Relaxed structures from a DFT study of the intrinsic stacking fault on (111) in a random fcc Cu0.917In0.083 alloy

They can include metastable forms and reference structures, such as a clean host or a free molecule. Learned potentials proposed many of the starting structures, and made any amorphous part.

The alloy (Cu66In6), relaxed in r2SCAN:
72
Lattice="7.7637 -4.4824 0 0 8.9647 0 1.2939 0.7471 12.6696" pbc="T T T"
Cu 1.247 0.746 1.007
Cu 3.93 0.745 0.987
Cu 2.592 2.993 1.008
Cu 7.719 -1.574 1.062
Cu 5.185 -1.538 1.084
Cu 6.409 0.678 1.144
Cu 5.147 3.012 1.117
Cu 7.731 3.081 1.136
Cu 6.446 5.217 1.081
In 1.287 5.268 1.061
Cu 3.942 5.261 1.058
Cu 2.634 7.566 1.072
Cu 3.952 -0.782 3.147
Cu 3.932 3.813 3.111
Cu 7.679 -3.029 3.178
Cu 6.463 -0.785 3.172
In 2.586 1.482 3.154
Cu 5.246 1.501 3.165
Cu 1.178 3.716 3.191
Cu 6.449 3.731 3.201
Cu 5.184 5.985 3.186
Cu 2.634 6.081 3.195
Cu 1.227 8.155 3.169
Cu 7.717 1.499 3.255
Cu 2.499 -0.132 5.224
Cu 5.227 -0.014 5.195
Cu 4.006 2.273 5.239
Cu 6.485 -2.24 5.28
Cu 7.7 -0.026 5.296
Cu 6.476 2.247 5.305
In 2.596 4.494 5.307
Cu 5.257 4.527 5.277
Cu 7.737 4.459 5.284
Cu 1.209 6.74 5.309
Cu 3.949 6.79 5.304
Cu 1.227 2.166 5.365
In 3.8 0.686 7.29
Cu 6.531 0.723 7.35
Cu 5.244 -1.54 7.389
Cu 7.769 -1.499 7.409
Cu 1.18 0.712 7.403
Cu 7.732 2.979 7.4
Cu 5.187 3.089 7.352
Cu 6.476 5.264 7.369
Cu 2.524 7.354 7.384
Cu 2.548 3.002 7.485
Cu 1.268 5.209 7.451
Cu 3.933 5.27 7.466
Cu 7.865 1.443 9.45
Cu 6.477 3.872 9.43
Cu 1.338 8.229 9.441
Cu 7.772 -2.981 9.506
Cu 3.892 -0.832 9.512
Cu 6.529 -0.81 9.513
Cu 1.294 3.702 9.523
Cu 3.846 3.811 9.52
Cu 2.594 5.973 9.518
Cu 5.195 6.002 9.509
Cu 2.52 1.493 9.556
In 5.251 1.541 9.597
Cu 5.181 -1.479 11.629
Cu 7.777 -1.539 11.636
Cu 1.307 0.803 11.628
Cu 2.597 2.991 11.612
In 7.761 2.973 11.62
Cu 1.309 5.117 11.569
Cu 3.911 5.272 11.56
Cu 6.44 5.305 11.624
Cu 2.656 7.552 11.567
Cu 6.52 0.606 11.704
Cu 3.856 0.758 11.67
Cu 5.109 3.097 11.681

The alloy (Cu66In6), relaxed in r2SCAN:
72
Lattice="7.7637 -4.4824 0 0 8.9648 0 -1.294 0.7471 12.6848" pbc="T T T"
Cu 6.36 -0.643 1
Cu 1.4 3.821 1.007
Cu 0.013 6.041 1.021
Cu 1.396 -0.806 1.133
Cu 3.886 -0.736 1.081
Cu 2.663 1.503 1.09
Cu 5.162 1.515 1.088
Cu 3.89 3.725 1.056
Cu 6.417 3.687 1.094
Cu 2.615 5.979 1.072
Cu 5.096 5.995 1.056
In -0.002 1.614 1.204
Cu 5.141 4.477 3.099
Cu 3.834 -2.214 3.167
Cu 6.279 -2.192 3.217
Cu 2.6 0.02 3.195
Cu 5.07 0.059 3.207
Cu 3.881 2.265 3.188
Cu 6.43 2.298 3.19
In -0.028 4.481 3.176
Cu 2.648 4.475 3.157
Cu 1.351 6.739 3.192
Cu 0.067 8.864 3.193
Cu 1.381 2.201 3.315
Cu 2.6 -1.442 5.246
Cu 3.85 5.224 5.192
Cu 5.117 -1.394 5.308
Cu 1.363 0.737 5.336
Cu 3.854 0.79 5.316
Cu 5.142 2.917 5.256
Cu 2.569 2.99 5.297
Cu 1.305 5.201 5.311
In 6.485 5.198 5.287
Cu 0.059 7.363 5.297
Cu 6.418 0.771 5.376
Cu 0.012 3.014 5.409
Cu 3.855 3.61 7.266
Cu 5.244 -2.838 7.396
Cu 1.284 -0.71 7.393
Cu 6.473 -0.7 7.44
Cu 3.907 -0.644 7.421
Cu 2.559 1.481 7.423
Cu 5.164 1.493 7.433
Cu 6.528 3.613 7.377
Cu -0.038 5.935 7.437
In 2.619 5.974 7.434
Cu 0.025 1.495 7.491
Cu 1.259 3.661 7.466
In 5.077 4.427 9.388
Cu 6.497 -2.141 9.509
Cu 2.582 -0.025 9.512
Cu 5.182 0.025 9.529
Cu 3.803 2.138 9.51
Cu 6.497 2.166 9.54
Cu -0.011 4.489 9.541
Cu 0.083 8.898 9.468
Cu 3.892 -2.139 9.602
Cu 1.278 2.19 9.556
Cu 2.463 4.391 9.601
Cu 1.28 6.713 9.585
In 6.555 -3.785 11.643
Cu 5.148 -1.422 11.622
Cu 1.405 0.739 11.641
Cu 3.872 0.737 11.609
Cu 6.482 0.729 11.639
Cu 0.095 3.066 11.61
Cu 1.324 5.243 11.646
Cu 2.588 -1.478 11.652
Cu 5.135 2.871 11.659
Cu 2.612 2.974 11.659
Cu 3.814 5.246 11.675
Cu 0.059 7.375 11.65

The alloy (Cu66In6), relaxed in r2SCAN:
72
Lattice="7.7637 -4.4824 0 0 8.9648 0 0 -1.4941 12.7025" pbc="T T T"
Cu 7.738 -1.434 1.024
Cu 6.492 0.723 1.04
Cu 4.041 0.751 1.044
Cu 5.203 3.016 1.04
Cu 2.687 3.085 1.028
Cu 6.399 -3.691 1.103
Cu 2.672 -1.583 1.055
Cu 5.187 -1.483 1.058
In 1.458 0.725 1.079
Cu 7.751 2.882 1.089
Cu 1.311 5.203 1.07
Cu 3.904 5.251 1.074
Cu 7.688 -4.482 3.138
Cu 6.398 2.236 3.089
Cu 1.367 6.716 3.102
Cu 3.923 -2.226 3.186
Cu 6.39 -2.183 3.193
Cu 5.164 0.01 3.175
Cu 7.709 0.138 3.174
Cu 3.918 2.244 3.151
Cu 5.178 4.491 3.167
Cu 2.678 4.572 3.178
Cu 2.641 -0.073 3.27
In 1.254 2.38 3.326
Cu 5.139 2.981 5.214
In 0.018 7.432 5.243
Cu 6.448 -3.634 5.27
Cu 2.661 -1.523 5.306
Cu 5.152 -1.452 5.318
Cu 3.841 0.736 5.265
Cu 6.408 0.691 5.256
Cu 1.367 5.131 5.274
Cu 3.925 5.275 5.259
Cu 7.68 -1.434 5.442
Cu 1.31 0.766 5.412
Cu 2.633 2.975 5.383
Cu 5.097 1.36 7.246
Cu 0.053 5.863 7.349
Cu 5.221 -2.887 7.409
Cu 3.842 -0.771 7.413
Cu 0.006 1.552 7.444
Cu 6.543 3.889 7.359
Cu 2.571 6.011 7.381
Cu 1.316 -0.754 7.46
Cu 6.438 -0.728 7.471
Cu 2.544 1.423 7.477
Cu 1.255 3.716 7.467
In 3.921 3.747 7.49
In 6.329 2.17 9.335
Cu 3.879 -2.284 9.49
Cu 6.476 -2.214 9.546
Cu 2.551 -0.053 9.54
Cu 5.065 -0.112 9.541
Cu 0.021 0.098 9.476
Cu 1.353 6.663 9.458
Cu 3.724 2.152 9.646
Cu 1.267 2.261 9.551
Cu 0.016 4.424 9.562
Cu 2.56 4.484 9.629
Cu 5.206 4.588 9.632
Cu 2.702 -1.56 11.559
Cu 5.186 -1.537 11.626
Cu 1.333 0.84 11.596
Cu 0.005 2.995 11.649
In 7.721 2.97 11.602
Cu 6.458 -3.662 11.671
Cu 6.403 0.634 11.663
Cu 3.869 0.702 11.67
Cu 2.564 3.012 11.686
Cu 5.052 2.987 11.681
Cu 1.317 5.167 11.679
Cu 3.896 5.218 11.665

The alloy (Cu66In6), relaxed in r2SCAN:
72
Lattice="7.7637 -4.4824 0 0 8.9648 0 1.294 0.7471 12.667" pbc="T T T"
Cu 7.692 -1.447 0.998
Cu 2.743 3.077 0.991
Cu 1.305 5.252 1.01
Cu 5.156 -1.482 1.063
Cu 6.509 0.73 1.057
Cu 4.036 0.758 1.062
Cu 7.762 2.907 1.119
Cu 5.238 2.99 1.064
Cu 3.871 5.27 1.076
Cu 6.356 5.261 1.124
Cu 2.628 7.432 1.062
In 1.416 0.83 1.266
Cu 4.025 3.784 3.147
Cu 7.54 -2.945 3.194
Cu 3.865 -0.718 3.172
Cu 6.378 -0.716 3.16
Cu 5.291 1.517 3.164
Cu 7.755 1.498 3.185
In 1.324 3.712 3.188
Cu 6.508 3.733 3.176
Cu 2.617 6.014 3.165
Cu 5.1 6.033 3.179
Cu 1.297 8.076 3.204
Cu 2.892 1.569 3.257
Cu 5.165 -1.457 5.243
In 1.297 0.747 5.242
Cu 3.832 5.193 5.247
Cu 6.382 5.18 5.223
Cu 7.658 -1.429 5.347
Cu 3.977 0.734 5.328
Cu 6.469 0.764 5.317
Cu 7.733 2.912 5.276
Cu 5.147 2.954 5.256
Cu 2.647 7.396 5.296
Cu 2.65 3.024 5.396
Cu 1.281 5.268 5.363
Cu 6.409 3.589 7.267
Cu 7.813 -2.86 7.396
Cu 3.855 -0.706 7.404
Cu 6.477 -0.656 7.44
Cu 5.143 1.469 7.427
Cu 7.748 1.485 7.428
Cu 1.288 3.775 7.411
Cu 2.533 5.949 7.426
In 5.173 5.966 7.421
Cu 1.337 8.119 7.366
Cu 2.601 1.493 7.465
Cu 3.844 3.66 7.453
In 7.639 4.417 9.377
Cu 2.642 -0.04 9.477
Cu 5.16 -0.029 9.521
Cu 7.763 0.015 9.524
Cu 6.391 2.124 9.519
Cu 3.855 2.198 9.534
Cu 1.309 2.343 9.484
Cu 2.562 4.496 9.507
Cu 1.307 6.656 9.525
Cu 6.46 -2.149 9.605
Cu 5.031 4.404 9.608
Cu 3.846 6.73 9.58
Cu 5.164 -1.489 11.65
Cu 7.722 -1.423 11.635
Cu 3.984 0.727 11.607
Cu 6.485 0.718 11.623
Cu 5.201 2.953 11.628
Cu 2.644 3.092 11.589
Cu 1.298 5.229 11.606
Cu 3.862 5.262 11.63
Cu 2.609 7.427 11.628
In 1.29 0.769 11.65
Cu 7.737 2.884 11.658
Cu 6.352 5.24 11.683

The alloy (Cu66In6), relaxed in r2SCAN:
72
Lattice="7.7637 -4.4824 0 0 8.9648 0 -1.294 0.7471 12.6891" pbc="T T T"
Cu -0.074 3.048 0.965
Cu 2.734 3.084 0.971
Cu 1.303 5.275 0.997
Cu 5.163 -1.489 1.066
Cu 6.5 0.744 1.065
Cu 4.024 0.756 1.061
Cu 5.225 2.987 1.056
Cu 3.881 5.261 1.082
Cu 6.376 5.263 1.107
Cu 0 7.408 1.107
Cu 2.635 7.431 1.051
In 1.419 0.837 1.189
In 1.294 3.727 3.143
Cu 6.451 3.717 3.128
Cu 3.899 -0.744 3.159
Cu 6.387 -0.722 3.153
Cu -0.133 1.52 3.177
Cu 5.21 1.498 3.162
Cu 3.975 3.726 3.152
Cu -0.039 6.017 3.179
Cu 2.647 6.012 3.155
Cu 5.153 5.984 3.181
Cu 1.358 8.132 3.19
Cu 2.727 1.456 3.313
Cu 3.932 -2.215 5.224
Cu 1.308 6.646 5.227
Cu 6.474 -2.138 5.272
In 0.016 0.004 5.298
Cu 2.679 -0.045 5.332
Cu 5.181 0.007 5.278
Cu 3.928 2.205 5.29
Cu 6.426 2.18 5.282
Cu -0.02 4.506 5.346
Cu 2.646 4.459 5.254
Cu 5.123 4.481 5.277
Cu 1.371 2.27 5.378
Cu 5.271 -2.91 7.301
Cu 3.787 3.562 7.299
Cu 3.942 -0.696 7.439
Cu 6.463 -0.699 7.397
Cu 2.556 1.433 7.432
Cu 5.159 1.476 7.423
Cu 1.227 3.673 7.443
Cu 6.447 3.666 7.377
Cu -0.065 5.99 7.416
In 2.608 5.953 7.43
Cu 1.298 -0.731 7.482
Cu -0.01 1.53 7.46
In 5.018 4.439 9.378
Cu 6.464 -2.13 9.46
Cu 2.584 -0.027 9.541
Cu 5.174 0.027 9.536
Cu 3.796 2.125 9.536
Cu 1.26 2.198 9.531
Cu 6.472 2.197 9.529
Cu -0.041 4.513 9.502
Cu 0.038 8.938 9.474
Cu 3.865 -2.142 9.616
Cu 2.418 4.401 9.621
Cu 1.253 6.733 9.595
In 6.453 -3.71 11.628
Cu 5.13 -1.418 11.637
Cu 1.394 0.726 11.599
Cu 3.896 0.721 11.647
Cu 6.469 0.766 11.611
Cu 2.604 2.951 11.642
Cu 0.051 3.104 11.569
Cu 1.265 5.273 11.641
Cu 0.015 7.441 11.634
Cu 5.137 2.89 11.67
Cu 3.754 5.237 11.698
Cu 2.576 7.475 11.67

The alloy (Cu66In6), relaxed in r2SCAN:
72
Lattice="7.7637 -4.4824 0 0 8.9648 0 0 -1.4941 12.6947" pbc="T T T"
Cu 7.661 -1.452 0.963
Cu 5.23 2.989 1.038
Cu 2.737 3.068 0.95
Cu 1.304 5.256 0.974
Cu 6.363 -3.698 1.101
Cu 2.629 -1.539 1.054
Cu 5.148 -1.483 1.053
Cu 6.5 0.74 1.07
Cu 4.02 0.773 1.06
Cu 3.872 5.257 1.059
Cu 0.012 7.396 1.112
In 1.402 0.823 1.226
Cu 3.887 -0.73 3.147
In 1.292 3.712 3.113
Cu 3.97 3.731 3.12
Cu 6.46 3.718 3.112
Cu 5.126 -2.959 3.158
Cu 7.596 -2.962 3.207
Cu 1.364 -0.846 3.231
Cu 6.373 -0.724 3.161
Cu 5.217 1.511 3.161
Cu 7.746 1.527 3.183
Cu 2.632 6.002 3.152
Cu 2.739 1.47 3.322
Cu 3.873 -2.178 5.21
Cu 6.46 2.172 5.25
Cu 5.141 4.499 5.178
Cu 6.4 -2.164 5.308
In 0.012 -0.009 5.322
Cu 2.672 0.011 5.333
Cu 5.15 0.028 5.25
Cu 7.73 -0.015 5.301
Cu 3.91 2.26 5.3
Cu 2.603 4.459 5.257
Cu 1.347 6.62 5.307
Cu 1.332 2.266 5.362
Cu 6.46 0.666 7.294
Cu 5.194 2.988 7.252
Cu 7.745 -1.53 7.408
Cu 2.58 -1.402 7.407
Cu 5.179 -1.426 7.39
Cu 3.91 0.778 7.421
Cu 2.552 2.944 7.416
Cu 1.205 5.168 7.405
In 3.856 5.26 7.406
Cu 0.067 7.42 7.408
Cu 6.498 -3.721 7.488
Cu 1.354 0.774 7.483
In 6.337 2.164 9.397
Cu 6.449 -2.239 9.528
Cu 5.107 -0.109 9.545
Cu 7.759 -0.074 9.522
Cu 2.575 -0.013 9.539
Cu 0.027 0.07 9.488
Cu 3.735 2.231 9.531
Cu 1.251 2.256 9.52
Cu 1.386 6.687 9.468
Cu 3.888 -2.233 9.6
Cu 2.539 4.452 9.58
Cu 5.141 4.51 9.609
Cu 6.412 -3.675 11.624
Cu 2.692 -1.497 11.636
Cu 7.759 -1.493 11.618
Cu 3.906 0.732 11.612
Cu 1.34 0.848 11.598
Cu 2.57 3.011 11.619
In 7.759 2.999 11.645
Cu 1.321 5.188 11.629
Cu 5.198 -1.515 11.665
Cu 6.448 0.643 11.682
Cu 5.052 2.992 11.689
Cu 3.864 5.229 11.664

The alloy (Cu66In6), relaxed in r2SCAN:
72
Lattice="7.7637 -4.4824 0 0 8.9648 0 1.294 0.7471 12.6732" pbc="T T T"
Cu 7.647 -1.456 0.989
Cu 5.208 2.979 1.048
Cu 2.701 3.064 1
Cu 1.292 5.253 0.998
Cu 5.143 -1.489 1.065
Cu 6.48 0.73 1.096
Cu 3.994 0.754 1.086
Cu 7.767 2.907 1.096
Cu 3.857 5.254 1.076
Cu 6.364 5.259 1.087
Cu 2.624 7.419 1.057
In 1.362 0.798 1.17
Cu 3.954 3.728 3.14
Cu 6.452 3.714 3.097
Cu 7.602 -2.968 3.188
Cu 3.884 -0.736 3.16
Cu 6.363 -0.719 3.18
Cu 5.192 1.511 3.179
Cu 7.726 1.536 3.19
In 1.269 3.721 3.151
Cu 2.633 5.997 3.16
Cu 5.131 5.995 3.158
Cu 1.363 8.115 3.198
Cu 2.699 1.463 3.305
Cu 5.154 4.474 5.188
Cu 3.892 6.778 5.213
Cu 6.418 -2.153 5.288
Cu 2.671 0.002 5.317
Cu 5.159 0.036 5.282
Cu 7.714 0.019 5.34
Cu 6.44 2.177 5.266
Cu 3.897 2.257 5.305
Cu 2.603 4.458 5.279
In 7.79 4.452 5.294
Cu 1.354 6.619 5.287
Cu 1.322 2.264 5.38
Cu 5.197 2.909 7.326
Cu 5.2 -1.39 7.385
Cu 7.767 -1.443 7.395
Cu 6.463 0.748 7.399
Cu 3.886 0.754 7.391
Cu 2.568 2.937 7.418
Cu 7.808 2.877 7.392
Cu 1.25 5.196 7.404
In 3.906 5.246 7.405
Cu 6.523 5.352 7.39
Cu 2.584 7.526 7.362
Cu 1.331 0.76 7.478
Cu 7.74 -2.846 9.435
Cu 1.375 8.112 9.429
Cu 3.874 -0.746 9.496
Cu 6.451 -0.709 9.5
Cu 5.152 1.435 9.49
Cu 7.79 1.405 9.521
Cu 2.636 1.495 9.471
Cu 1.298 3.729 9.514
In 6.485 3.749 9.523
Cu 3.826 3.675 9.562
Cu 2.559 5.952 9.556
Cu 5.174 6.098 9.582
In 1.209 0.7 11.527
Cu 5.163 -1.468 11.642
Cu 7.686 -1.435 11.598
Cu 3.954 0.723 11.594
Cu 6.468 0.734 11.637
Cu 2.584 3.06 11.606
Cu 1.294 5.213 11.621
Cu 3.868 5.233 11.607
Cu 2.632 7.41 11.607
Cu 7.768 2.847 11.699
Cu 5.145 2.938 11.667
Cu 6.342 5.274 11.711
